Relaxed structures from a DFT study of a regular Al-O bond near the interface of Al2O3 on Al0.25Ga0.75N(0001)

They can include metastable forms and reference structures, such as a clean host or a free molecule. Learned potentials proposed many of the starting structures, and made any amorphous part.

A reaction's end (Al71FGa56H5N75O79), relaxed in r2SCAN:
287
Lattice="11.4785 0 0 -0.4415 11.47 0 -0.3357 -0.4538 23.5157" pbc="T T T"
N 3.488 0.89 0.019
N 5.573 3.181 0.04
N 2.527 4.002 0.128
N 10.946 4.797 0.12
N 7.841 5.496 0.074
N 0.796 10.095 0.066
N 0.352 1.684 0.2
N 8.72 2.4 0.159
N 4.708 6.293 0.207
N 6.916 8.595 0.191
N 6.531 0.166 0.319
N 1.732 7.082 0.281
N 10.037 7.846 0.337
N 3.944 9.332 0.261
N 9.107 10.922 0.338
Al 5.171 1.459 0.732
Ga 2.176 2.181 0.728
Ga 7.347 3.72 0.696
Ga 10.472 3.008 0.755
Ga 4.319 4.467 0.774
Ga 1.217 5.255 0.811
Ga 9.569 6.001 0.818
Ga 6.536 6.764 0.787
Al 3.483 7.574 0.85
Ga 2.56 10.626 0.765
Ga 10.95 11.341 0.812
Al 8.278 0.721 0.887
Ga 0.352 8.354 0.856
Ga 8.661 9.092 0.907
Al 5.661 9.838 0.867
N 5.166 1.389 2.674
N 2.149 2.163 2.701
N 10.51 2.965 2.707
N 7.391 3.721 2.692
N 4.312 4.483 2.73
N 6.519 6.792 2.739
N 3.394 7.553 2.735
N 2.547 10.664 2.724
N 8.233 0.68 2.763
N 1.235 5.297 2.761
N 9.607 6.007 2.768
N 0.39 8.301 2.795
N 8.719 9.085 2.82
N 5.657 9.889 2.751
N 10.942 11.368 2.753
Al 6.497 0.18 3.345
Al 3.438 0.927 3.339
Ga 5.633 3.187 3.328
Ga 2.544 3.968 3.348
Ga 3.865 9.358 3.349
Ga 0.361 1.695 3.356
Ga 8.73 2.47 3.359
Ga 10.945 4.741 3.385
Ga 7.828 5.495 3.364
Ga 4.749 6.276 3.355
Al 1.679 7.037 3.375
Ga 10.064 7.8 3.383
Ga 6.948 8.572 3.409
Ga 0.803 10.11 3.398
Ga 9.155 10.887 3.394
N 6.517 0.171 5.243
N 3.403 0.885 5.254
N 0.312 1.717 5.312
N 8.781 2.466 5.318
N 5.643 3.199 5.287
N 2.544 3.96 5.299
N 10.924 4.695 5.342
N 7.81 5.53 5.316
N 4.796 6.298 5.31
N 1.664 7.019 5.269
N 10.031 7.825 5.331
N 3.84 9.374 5.298
N 0.822 10.116 5.342
N 9.164 10.828 5.343
N 6.99 8.547 5.357
Ga 11.381 -0.088 5.949
Ga 8.281 0.67 5.929
Ga 5.17 1.415 5.912
Ga 7.413 3.72 5.925
Ga 4.318 4.492 5.897
Ga 9.605 6.015 5.926
Al 6.53 6.791 5.912
Ga 3.428 7.563 5.909
Ga 0.345 8.309 5.929
Al 8.736 9.073 5.932
Ga 5.638 9.857 5.908
Al 2.551 10.619 5.921
Ga 2.098 2.176 5.951
Al 10.502 2.948 5.951
Ga 1.222 5.238 5.95
N 4.272 4.473 7.839
N 6.539 6.787 7.797
N 8.765 9.083 7.828
N 2.572 10.584 7.818
N -0.071 -0.052 7.897
N 8.284 0.694 7.889
N 5.153 1.422 7.866
N 2.063 2.201 7.933
N 10.496 2.892 7.862
N 7.437 3.681 7.88
N 1.254 5.196 7.92
N 9.62 5.997 7.869
N 3.438 7.598 7.854
N 0.351 8.291 7.87
N 5.604 9.86 7.851
Ga 5.627 3.212 8.449
Ga 4.762 6.281 8.418
Ga 6.975 8.595 8.435
Al 3.876 9.351 8.442
Ga 6.504 0.176 8.506
Ga 3.392 0.886 8.532
Al 0.328 1.676 8.54
Al 8.75 2.433 8.471
Al 2.575 3.945 8.486
Ga 10.911 4.705 8.509
Ga 7.844 5.505 8.478
Ga 1.683 7.027 8.498
Ga 10.069 7.777 8.518
Ga 0.789 10.085 8.491
Ga 9.195 10.872 8.5
N 4.779 6.252 10.331
N 3.915 9.379 10.318
N 8.778 2.448 10.359
N 5.602 3.232 10.39
N 2.659 3.942 10.402
N 7.821 5.508 10.429
N 6.964 8.666 10.368
N 0.796 10.058 10.419
N 6.467 0.189 10.476
N 3.354 0.816 10.526
N 0.301 1.678 10.493
N 10.878 4.676 10.482
N 1.695 6.978 10.452
N 10.079 7.742 10.467
N 9.214 10.874 10.451
Ga 7.404 3.69 10.927
Ga 1.238 5.171 10.892
Ga 5.107 1.481 11.049
Al 4.391 4.541 10.982
Ga 6.511 6.838 10.967
Ga 3.49 7.577 11
Ga 8.767 9.089 10.997
Al 5.625 9.875 10.952
Ga 8.285 0.667 11.075
Ga 2.083 2.194 11.078
Al 10.459 2.92 11.051
Al 2.532 10.453 11.054
Ga -0.051 -0.181 11.162
Ga 9.552 5.995 11.183
Ga 0.384 8.248 11.163
F 2.161 8.881 12.176
H 8.329 0.676 12.612
O 4.769 4.723 12.738
O 1.153 4.987 12.732
O 6.677 7.309 12.734
O 5.427 9.854 12.711
O 7.337 3.335 12.77
O 4.023 7.362 12.769
O 9.08 8.997 12.833
O 4.71 2.01 12.9
O 10.402 2.973 12.883
O 1.844 2.412 13.009
O 9.034 6.091 13.023
O -0.141 10.761 12.996
O 0.112 7.837 13.101
H 2.474 9.9 13.13
O 2.736 10.872 13.061
Al 5.697 3.383 13.627
Al 8.218 7.647 13.57
Al 8.773 2.85 13.75
Al 0.494 3.575 13.699
Al 5.381 8.198 13.691
Al 4.012 5.956 13.838
Al 0.808 6.368 13.796
Al 10.591 9.238 13.921
Al 4.41 10.712 13.852
Al 3.287 2.251 14.032
Al 1.51 -0.136 14.331
O -0.373 5.322 14.616
O 2.402 6.198 14.644
O 8.635 1.304 14.659
Al 9.327 5.689 14.817
O 6.977 8.548 14.77
O 5.515 0.448 14.879
O 4.106 3.65 14.855
O 4.304 9.283 14.851
O 5.124 6.725 14.954
O 9.576 7.59 15.011
O 0.302 0.903 15.075
O 2.978 0.855 15.112
O 6.621 2.939 15.136
O 9 3.939 15.072
O 9.477 10.207 15.125
O 0.799 9.766 15.165
Al 10.072 0.467 15.34
O 0.883 3.379 15.435
Al 7.017 1.141 15.5
O 7.535 5.851 15.562
Al 8.002 9.545 15.858
Al 6.521 7.23 16.039
Al 7.479 4.152 16.209
Al 4.451 0.803 16.404
Al -0.104 4.762 16.357
Al 2.352 6.389 16.413
O 7.276 11.031 16.429
Al 0.514 1.967 16.593
Al 4.342 3.926 16.608
Al 4.041 9.044 16.55
O 2.518 8.137 16.718
O 9.754 5.695 16.842
Al 1.002 9.155 16.796
O 10.262 1.286 16.86
O 0.735 6.186 16.869
Al 9.654 7.482 16.912
O 7.99 8.183 17.007
O 6.126 1.345 17.093
O 3.82 2.335 17.178
O 5.311 7.963 17.233
O 5.921 4.462 17.266
O 3.256 5.169 17.31
O 10.814 8.797 17.3
O 3.93 10.675 17.289
O -0.224 3.43 17.572
O 8.467 3.722 17.694
Al 7.153 0.293 17.968
O 1.479 1.329 17.994
Al 9.572 2.407 18.01
O 1.572 9.827 18.388
Al 9.074 5.27 18.574
O 8.451 1.129 18.712
Al 3.309 2.277 18.871
O 9.726 7.142 18.875
Al 5.059 7.592 18.954
Al 10.267 9.215 18.98
Al 1.509 -0.06 19.112
Al 5.891 4.568 19.09
O 5.882 10.69 19.094
O 2.105 3.611 19.219
O 8.668 10.034 19.203
Al 4.065 10.575 19.221
O -0.642 10.929 19.198
Al 2.909 5.25 19.253
O 4.638 5.932 19.331
O 3.732 8.736 19.268
Al 0.274 3.373 19.353
O 1.671 6.582 19.368
O 3.397 0.546 19.466
O 10.544 2.078 19.514
O 10.638 4.859 19.511
Al 1.936 8.382 19.543
Al 9.838 0.398 19.58
O 4.807 3.202 19.565
O 7.53 5.146 19.596
Al -0.189 6.591 19.711
Al 7.101 9.598 19.726
O 6.493 8.004 19.813
O 0.112 8.446 19.965
O 1.575 -0.329 21.027
O 6.708 1.989 21.236
O 0.541 3.536 21.228
O 3.028 5.054 21.184
O 3.969 10.538 21.193
O 9.291 0.527 21.308
O 3.391 2.212 21.422
Al 5.229 2.856 21.447
O 5.79 4.688 21.43
O 2.039 8.599 21.358
O 8.926 3.77 21.48
Al 7.588 5.054 21.532
O 10.813 6.298 21.472
O 7.222 9.679 21.498
Al 3.172 0.385 21.562
O 8.014 6.85 21.618
O 4.813 7.568 21.604
O 10.007 9.202 21.626
Al 0.462 9.53 21.635
Al 10.584 4.471 21.722
Al 8.329 2.038 21.778
Al 2.231 3.567 21.765
Al 6.616 7.995 21.764
Al 4.459 5.821 21.855
Al 3.662 8.931 21.914
Al 9.621 7.466 22.028
Al 8.733 10.396 22.038
H 0.009 1.206 22.694
H 6.226 -0.305 22.809
H 1.361 6.648 22.776

A reaction's end (Al71FGa56H5N75O79), relaxed in r2SCAN:
287
Lattice="11.4785 0 0 -0.4415 11.47 0 -0.3357 -0.4538 23.5157" pbc="T T T"
N 3.484 0.888 0.015
N 5.57 3.179 0.045
N 2.523 4 0.122
N 10.943 4.794 0.11
N 7.838 5.496 0.074
N 0.788 10.093 0.061
N 0.35 1.683 0.195
N 8.718 2.4 0.158
N 4.704 6.294 0.201
N 6.912 8.595 0.188
N 6.53 0.167 0.316
N 1.73 7.084 0.276
N 10.032 7.846 0.331
N 3.94 9.336 0.256
N 9.103 10.922 0.331
Al 5.168 1.458 0.726
Ga 2.176 2.18 0.721
Ga 10.472 3.008 0.746
Ga 7.345 3.72 0.69
Ga 4.316 4.469 0.763
Ga 1.213 5.255 0.797
Ga 9.568 5.999 0.808
Ga 6.532 6.764 0.777
Al 3.482 7.577 0.841
Ga 0.348 8.352 0.847
Ga 2.556 10.626 0.756
Ga 10.946 11.341 0.802
Al 8.277 0.722 0.881
Ga 8.659 9.093 0.9
Al 5.659 9.84 0.859
N 5.173 1.391 2.67
N 2.155 2.167 2.697
N 10.518 2.968 2.7
N 7.401 3.724 2.688
N 4.318 4.489 2.723
N 6.527 6.798 2.732
N 3.401 7.56 2.729
N 5.663 9.893 2.746
N 2.552 10.669 2.719
N 10.949 11.371 2.747
N 8.242 0.683 2.758
N 1.241 5.303 2.75
N 9.616 6.012 2.761
N 0.396 8.307 2.788
N 8.727 9.091 2.815
Al 6.507 0.184 3.335
Al 3.446 0.931 3.332
Ga 0.368 1.698 3.346
Ga 8.739 2.473 3.35
Ga 5.641 3.192 3.313
Ga 2.55 3.976 3.333
Ga 4.757 6.282 3.342
Ga 3.872 9.366 3.34
Ga 10.954 4.744 3.372
Ga 7.836 5.5 3.35
Al 1.685 7.043 3.363
Ga 10.072 7.805 3.374
Ga 6.956 8.578 3.398
Ga 0.811 10.115 3.39
Ga 9.165 10.891 3.387
N 6.54 0.178 5.234
N 3.42 0.894 5.251
N 0.327 1.72 5.305
N 8.8 2.47 5.31
N 5.66 3.21 5.271
N 2.558 3.975 5.287
N 10.943 4.7 5.332
N 7.828 5.539 5.304
N 4.814 6.309 5.299
N 1.678 7.032 5.259
N 10.05 7.835 5.325
N 7.01 8.558 5.349
N 3.857 9.386 5.295
N 0.842 10.124 5.339
N 9.186 10.836 5.341
Ga -0.076 -0.083 5.948
Ga 8.302 0.675 5.927
Ga 5.196 1.425 5.891
Ga 2.111 2.191 5.931
Al 10.521 2.954 5.94
Ga 7.433 3.728 5.905
Ga 4.337 4.502 5.876
Ga 1.237 5.253 5.937
Ga 9.624 6.021 5.908
Al 6.551 6.802 5.896
Ga 3.445 7.572 5.89
Ga 0.363 8.32 5.922
Al 8.756 9.084 5.924
Ga 5.659 9.867 5.897
Al 2.569 10.63 5.918
N 5.194 1.438 7.843
N 4.298 4.488 7.819
N 6.57 6.803 7.784
N 3.461 7.609 7.836
N 8.793 9.096 7.823
N 5.632 9.875 7.842
N 2.6 10.603 7.829
N -0.032 -0.051 7.906
N 8.314 0.696 7.891
N 2.08 2.23 7.911
N 10.524 2.898 7.852
N 7.467 3.69 7.858
N 1.277 5.227 7.912
N 9.649 6.005 7.85
N 0.376 8.306 7.871
Ga 5.659 3.229 8.425
Ga 7.875 5.512 8.45
Ga 4.791 6.295 8.386
Ga 7.003 8.614 8.427
Al 3.912 9.353 8.418
Ga 6.53 0.187 8.511
Ga 3.428 0.94 8.481
Al 0.355 1.684 8.536
Al 8.776 2.442 8.458
Al 2.596 3.974 8.462
Ga 10.938 4.713 8.495
Ga 1.713 7.051 8.494
Ga 10.09 7.782 8.498
Ga 0.82 10.087 8.504
Ga 9.232 10.881 8.511
N 8.805 2.459 10.342
N 4.817 6.277 10.302
N 3.941 9.374 10.301
N 5.636 3.263 10.36
N 2.681 3.992 10.368
N 7.863 5.516 10.396
N 10.106 7.742 10.447
N 6.997 8.689 10.36
N 6.49 0.201 10.487
N 3.4 0.911 10.465
N 0.331 1.677 10.485
N 10.916 4.684 10.465
N 1.741 7.035 10.47
N 0.889 10.037 10.473
N 9.28 10.881 10.466
Ga 7.434 3.706 10.908
Al 4.415 4.563 10.944
Ga 1.268 5.21 10.888
Ga 6.561 6.846 10.917
Al 2.634 10.584 10.877
Al 10.484 2.925 11.042
Ga 3.553 7.576 10.973
Ga 8.802 9.1 10.996
Al 5.654 9.884 10.992
Ga 8.326 0.677 11.067
Ga 5.148 1.527 11.057
Ga 2.096 2.255 11.054
Ga 0.376 8.248 11.136
Ga 0.019 -0.177 11.229
Ga 9.584 5.987 11.168
H 8.388 0.705 12.601
O 7.334 3.366 12.748
O 4.766 4.785 12.684
O 1.143 5.057 12.716
O 6.717 7.258 12.685
O 5.444 9.806 12.734
O 2.817 10.53 12.681
O 3.924 7.447 12.791
O 9.151 8.955 12.815
O 4.678 2.113 12.854
O 1.82 2.547 12.936
O 10.387 2.994 12.867
O 9.087 6.078 13.011
H 2.324 9.745 12.973
O -0.062 10.758 13.042
O 0.311 7.937 13.056
Al 8.261 7.621 13.549
Al 5.684 3.451 13.598
Al 8.754 2.844 13.739
Al 0.46 3.642 13.684
Al 5.471 8.142 13.671
Al 3.984 5.955 13.827
Al 0.828 6.413 13.803
Al 4.271 10.497 13.925
Al 3.242 2.372 13.97
Al 10.584 9.238 14
Al 1.51 -0.244 14.53
O 8.572 1.296 14.64
O -0.358 5.338 14.603
O 2.4 6.21 14.661
O 7.069 8.447 14.722
O 5.385 0.397 14.8
O 4.078 3.765 14.814
Al 9.338 5.674 14.832
O 5.182 6.624 14.887
O 9.634 7.577 15.005
O 4.652 9.129 14.95
F 2.658 10.278 14.968
O 0.266 0.837 15.136
O 2.868 1.072 15.062
O 6.578 2.942 15.095
O 9.001 3.921 15.067
O 9.362 10.222 15.091
O 0.443 9.638 15.245
Al 10.008 0.461 15.347
Al 6.913 1.096 15.416
O 0.826 3.372 15.415
O 7.561 5.831 15.57
Al 7.938 9.529 15.846
Al 6.503 7.191 16.023
Al 7.461 4.13 16.194
Al 4.36 0.813 16.333
Al -0.105 4.763 16.362
Al 2.349 6.395 16.426
O 7.175 11.002 16.393
Al 0.477 1.963 16.583
Al 4.321 3.944 16.584
Al 4.032 9.046 16.555
O 2.496 8.143 16.701
O 10.2 1.314 16.845
O 9.76 5.687 16.846
Al 0.919 9.066 16.826
O 0.725 6.203 16.863
Al 9.613 7.471 16.923
O 6.063 1.346 17.014
O 7.954 8.169 17.003
O 3.786 2.358 17.157
O 5.274 7.888 17.235
O 5.903 4.46 17.252
O 3.239 5.172 17.325
O 3.909 10.69 17.291
O 10.745 8.758 17.386
O -0.229 3.432 17.576
O 8.437 3.731 17.693
Al 7.082 0.305 17.918
O 1.438 1.315 17.987
Al 9.52 2.406 18.009
O 1.528 9.803 18.385
Al 9.055 5.264 18.588
O 8.396 1.114 18.684
Al 3.299 2.275 18.854
O 9.675 7.09 18.916
Al 5.04 7.575 18.956
Al 10.223 9.21 19.038
Al 1.475 -0.073 19.105
Al 5.874 4.556 19.074
O 5.847 10.712 19.084
O 2.091 3.596 19.23
O 8.63 10.034 19.221
Al 4.034 10.579 19.196
O -0.678 10.925 19.221
Al 0.255 3.343 19.35
Al 2.888 5.241 19.259
O 3.71 8.73 19.259
O 4.621 5.917 19.355
O 1.648 6.572 19.369
O 3.363 0.547 19.462
O 10.491 2.072 19.504
O 10.623 4.831 19.536
Al 1.916 8.373 19.548
Al 9.786 0.39 19.564
O 4.8 3.187 19.559
O 7.503 5.131 19.603
Al -0.213 6.574 19.721
Al 7.053 9.624 19.732
O 6.468 8.02 19.814
O 0.089 8.428 19.986
O 1.56 -0.338 21.026
O 6.693 1.978 21.242
O 0.524 3.496 21.23
O 3.004 5.05 21.189
O 3.952 10.537 21.182
O 9.262 0.525 21.3
O 3.389 2.207 21.429
Al 5.217 2.849 21.444
O 5.772 4.674 21.446
O 2.029 8.592 21.36
Al 3.159 0.381 21.548
O 8.907 3.764 21.482
Al 7.568 5.048 21.529
O 10.802 6.286 21.482
O 7.188 9.69 21.505
O 7.994 6.846 21.616
O 4.799 7.566 21.604
O 9.979 9.196 21.615
Al 0.45 9.522 21.633
Al 10.571 4.457 21.701
Al 8.315 2.035 21.777
Al 2.217 3.553 21.756
Al 4.445 5.816 21.842
Al 6.601 7.996 21.756
Al 3.653 8.932 21.906
Al 9.605 7.457 22.021
Al 8.71 10.395 22.029
H 0.011 1.207 22.689
H 6.226 -0.303 22.806
H 1.36 6.652 22.77
